Relaxed structures from a DFT study of the Si-terminated fluorite NiSi2(111) / about 10 Å of melt-quenched TiN / Si-terminated fluorite NiSi2(111) junction

They can include metastable forms and reference structures, such as a clean host or a free molecule. Learned potentials proposed many of the starting structures, and made any amorphous part.

One of the parted halves (N34Ni30Si60Ti34), relaxed in r2SCAN with the first 36 atoms held:
158
Lattice="7.6171 0 0 1.9043 9.8949 0 0 0 47" pbc="T T F"
Si 3.189 2.177 35.465
Si 6.998 2.177 35.465
Si 1.285 5.475 35.465
Si 5.093 5.475 35.465
Si 3.189 8.774 35.465
Si 6.998 8.774 35.465
Ni 1.285 1.078 36.243
Ni 5.093 1.078 36.243
Ni 3.189 4.376 36.243
Ni 6.998 4.376 36.243
Ni 5.093 7.674 36.243
Ni 8.902 7.674 36.243
Si 1.285 3.276 37.02
Si 5.093 3.276 37.02
Si 3.189 6.575 37.02
Si 6.998 6.575 37.02
Si 5.093 9.873 37.02
Si 8.902 9.873 37.02
Si 1.285 1.078 38.575
Si 5.093 1.078 38.575
Si 3.189 4.376 38.575
Si 6.998 4.376 38.575
Si 5.093 7.674 38.575
Si 8.902 7.674 38.575
Ni 1.285 3.276 39.352
Ni 5.093 3.276 39.352
Ni 3.189 6.575 39.352
Ni 6.998 6.575 39.352
Ni 5.093 9.873 39.352
Ni 8.902 9.873 39.352
Si 3.189 2.177 40.13
Si 6.998 2.177 40.13
Si 1.285 5.475 40.13
Si 5.093 5.475 40.13
Si 3.189 8.774 40.13
Si 6.998 8.774 40.13
Si 1.977 1.035 15.868
Si 3.984 4.349 15.925
Si 5.904 7.657 15.944
Si 5.898 1.13 16.134
Si 2.061 7.652 16.112
Si 7.754 4.346 16.195
Ni 2.041 3.245 16.373
Ni 3.997 6.594 16.489
Ni 5.831 9.876 16.472
Ni 2.045 9.859 16.72
Ni 7.808 6.538 16.792
Ni 5.844 3.255 16.896
Si 3.828 2.157 17.218
Si 5.805 5.483 17.26
Si 7.701 8.786 17.262
Si 2.219 5.376 17.391
Si 3.974 8.756 17.38
Si 7.907 2.154 17.547
N 3.418 1.974 18.939
Ti 4.042 0.016 18.99
N 2.92 5.224 18.997
N 5.646 5.472 19.039
Ti 4.295 6.836 19.324
Ti 7.274 6.945 19.261
Ti 9.083 9.879 19.269
Ti 6.939 3.86 19.419
Ti 4.203 3.712 19.576
Ti 1.807 2.076 20.119
N 8.69 8.041 20.141
N 5.799 8.106 20.129
N 5.61 0.656 20.172
N 7.994 5.291 20.161
N 0.99 0.364 20.79
Ti 2.194 5.305 20.847
N 5.829 3.509 20.98
N 2.84 3.416 21.167
N 3.473 6.778 21.246
Ti 7.236 9.03 21.232
Ti 2.336 8.531 21.495
Ti 6.944 1.442 21.919
Ti 7.192 5.064 21.979
Ti 5.03 7.764 22.011
Ti 4.456 3.183 22.418
Ti 2.207 0.507 22.52
N 8.528 9.29 22.627
N 1.468 5.31 22.714
N 6.398 6.629 22.692
N 5.919 9.36 22.869
Ti 1.609 3.248 23.065
N 3.53 8.526 23.309
N 5.672 1.938 23.387
N 4.14 4.742 23.363
Ti 3.041 6.455 23.414
N 0.605 1.434 23.626
N 3.07 2.002 23.598
N 7.161 4.239 23.734
Ti 7.255 8.02 23.926
Ti 2.019 9.385 24.224
Ti 4.415 0.731 24.256
Ti 5.695 5.536 24.365
N 1.459 7.331 24.4
Ti 6.78 2.731 24.737
Ti 8.482 5.438 24.737
N 1.735 3.656 25.147
Ti 1.734 1.545 25.31
Ti 3.597 4.265 25.335
N 3.805 6.197 25.37
N 6.78 6.811 25.449
N 7.71 9.523 25.535
Ti 4.177 8.183 25.556
N 5.475 3.826 25.692
N 3.188 0.299 25.794
N 2.677 9.305 26.182
Ti 8.677 7.767 26.304
N 7.767 2.26 26.512
N 1.179 5.8 26.857
Ti 6.276 9.481 26.991
Ti 7.063 0.641 27.088
Ti 1.273 3.863 27.171
Ti 3.25 6.177 27.315
Ti 6.711 6.305 27.344
Ti 5.202 3.281 27.488
N 3.333 3.993 27.456
N 5.007 7.688 27.454
N 5.193 1.292 27.675
Ti 3.242 8.817 28.105
Si 8.703 7.711 28.992
Si 1.301 1.17 29.246
Si 3.224 4.313 29.242
Si 6.952 4.376 29.221
Si 5.138 7.606 29.258
Si 5.094 1.113 29.41
Ni 1.289 3.306 30.013
Ni 3.166 6.583 29.993
Ni 6.978 6.567 30.034
Ni 5.096 9.835 30.024
Ni 8.931 9.88 30.036
Ni 5.09 3.292 30.171
Si 3.167 2.162 30.788
Si 7.023 2.186 30.784
Si 1.268 5.499 30.76
Si 5.074 5.482 30.815
Si 3.172 8.769 30.822
Si 7.026 8.766 30.769
Si 1.285 3.292 32.328
Si 3.17 6.567 32.302
Si 6.995 6.576 32.334
Si 5.092 9.858 32.324
Si 8.915 9.869 32.337
Si 5.089 3.281 32.414
Ni 3.172 2.162 33.138
Ni 7.011 2.17 33.137
Ni 1.277 5.478 33.141
Ni 3.192 8.764 33.141
Ni 7.006 8.781 33.131
Ni 5.083 5.495 33.159
Si 1.283 1.07 33.915
Si 5.092 1.079 33.903
Si 3.178 4.374 33.908
Si 6.995 4.379 33.906
Si 5.1 7.684 33.915
Si 8.9 7.672 33.908

One of the parted halves (N34Ni30Si60Ti34), relaxed in r2SCAN with the first 36 atoms held:
158
Lattice="7.6171 0 0 1.9043 9.8949 0 0 0 47" pbc="T T F"
Si 3.381 3.139 35.192
Si 7.19 3.139 35.192
Si 1.477 6.438 35.192
Si 5.286 6.438 35.192
Si 3.381 9.736 35.192
Si 7.19 9.736 35.192
Ni 3.381 0.941 35.969
Ni 7.19 0.941 35.969
Ni 1.477 4.239 35.969
Ni 5.286 4.239 35.969
Ni 3.381 7.537 35.969
Ni 7.19 7.537 35.969
Si 1.477 2.04 36.746
Si 5.286 2.04 36.746
Si 3.381 5.338 36.746
Si 7.19 5.338 36.746
Si 5.286 8.637 36.746
Si 9.094 8.637 36.746
Si 3.381 0.941 38.301
Si 7.19 0.941 38.301
Si 1.477 4.239 38.301
Si 5.286 4.239 38.301
Si 3.381 7.537 38.301
Si 7.19 7.537 38.301
Ni 1.477 2.04 39.079
Ni 5.286 2.04 39.079
Ni 3.381 5.338 39.079
Ni 7.19 5.338 39.079
Ni 5.286 8.637 39.079
Ni 9.094 8.637 39.079
Si 3.381 3.139 39.856
Si 7.19 3.139 39.856
Si 1.477 6.438 39.856
Si 5.286 6.438 39.856
Si 3.381 9.736 39.856
Si 7.19 9.736 39.856
Si 3.751 4.481 15.877
Si 7.55 4.566 16.026
Si 1.773 7.798 16.131
Si 5.575 7.791 16.131
Si 1.776 1.223 16.174
Si 5.601 1.223 16.179
Ni 5.652 3.395 16.532
Ni 1.872 3.462 16.506
Ni 3.684 6.665 16.577
Ni 3.641 0.095 16.841
Ni 7.517 0.144 16.842
Ni 7.477 6.686 16.88
Si 7.466 8.926 17.242
Si 5.491 5.511 17.288
Si 3.706 2.364 17.366
Si 3.667 8.805 17.42
Si 7.602 2.525 17.463
Si 1.877 5.594 17.52
N 5.364 5.33 19.052
Ti 5.941 7.885 19.121
N 3.613 2.331 19.157
N 8.088 2.881 19.197
Ti 7.321 5.086 19.194
N 3.496 8.484 19.17
Ti 5.099 0.815 19.283
Ti 1.042 0.874 19.299
Ti 8.962 8.223 19.29
Ti 2.317 3.72 19.42
N 6.927 0.287 19.589
Ti 3.746 6.371 19.607
N 7.532 6.979 19.946
N 5.803 9.57 20.315
Ti 5.205 4.128 20.842
N 3.032 5.022 20.796
N 5.566 2.086 21.015
Ti 3.383 1.545 21.13
N 7.146 4.64 21.123
N 5.021 7.092 21.074
Ti 4.023 8.867 21.122
N 1.373 0.906 21.246
Ti 8.766 6.027 21.251
N 1.655 8.19 21.312
Ti 7.994 2.825 21.457
Ti 6.861 0.305 21.612
Ti 6.877 8.084 21.657
Ti 3.022 4.076 22.611
N 7.221 9.662 22.923
Ti 5.361 2.307 23.026
N 5.036 4.469 22.972
Ti 4.612 6.706 22.997
N 7.614 6.743 22.972
N 3.339 1.979 23.07
Ti 7.009 4.903 23.117
N 3.79 8.651 23.118
N 1.085 3.834 23.159
Ti 1.904 7.755 23.22
Ti 1.593 0.766 23.273
N 7.344 1.523 23.251
N 2.788 6.062 23.485
Ti 5.58 9.082 24.117
Ti 6.312 0.175 24.655
Ti 7.578 2.681 24.894
Ti 1.769 4.721 24.907
N 5.441 2.379 25.048
N 5.216 7.229 25.033
Ti 3.45 2.113 25.08
Ti 7.314 7.072 25.14
N 9.147 8.184 25.087
N 2.424 0.386 25.153
N 7.262 4.895 25.204
Ti 5.04 4.502 25.258
Ti 3.285 7.122 25.552
N 6.86 9.223 25.796
N 1.729 2.993 25.917
N 3.297 5.317 26.082
N 7.273 1.01 26.269
Ti 1.576 1.156 26.686
Ti 5.537 8.288 26.861
Ti 8.748 8.842 26.925
Ti 5.565 2.083 27.035
N 3.654 1.726 27.215
Ti 7.231 5.12 27.208
N 7.246 7.094 27.23
N 3.351 8.157 27.213
Ti 3.056 3.823 27.276
N 5.481 4.099 27.32
Si 3.465 1.022 28.861
Si 3.359 7.648 28.888
Si 7.153 0.897 29.022
Si 7.203 7.486 28.98
Si 1.351 4.315 29.059
Si 5.286 4.251 29.077
Ni 1.484 2.018 29.7
Ni 3.361 5.361 29.747
Ni 5.337 8.686 29.674
Ni 9.054 8.615 29.786
Ni 5.329 2.052 29.864
Ni 7.129 5.351 29.895
Si 3.374 3.129 30.477
Si 7.219 3.129 30.548
Si 1.469 6.442 30.518
Si 5.238 6.495 30.478
Si 3.385 9.719 30.461
Si 7.197 9.756 30.547
Si 1.487 2.027 32.032
Si 3.378 5.355 32.042
Si 5.298 8.654 32.004
Si 5.298 2.03 32.121
Si 7.175 5.347 32.136
Si 9.09 8.635 32.07
Ni 3.38 3.143 32.847
Ni 3.39 9.728 32.838
Ni 7.215 3.128 32.888
Ni 1.48 6.437 32.876
Ni 5.269 6.462 32.867
Ni 7.19 9.726 32.894
Si 3.378 0.942 33.633
Si 7.202 0.929 33.638
Si 1.491 4.24 33.638
Si 5.287 4.247 33.619
Si 3.378 7.542 33.641
Si 7.185 7.534 33.639
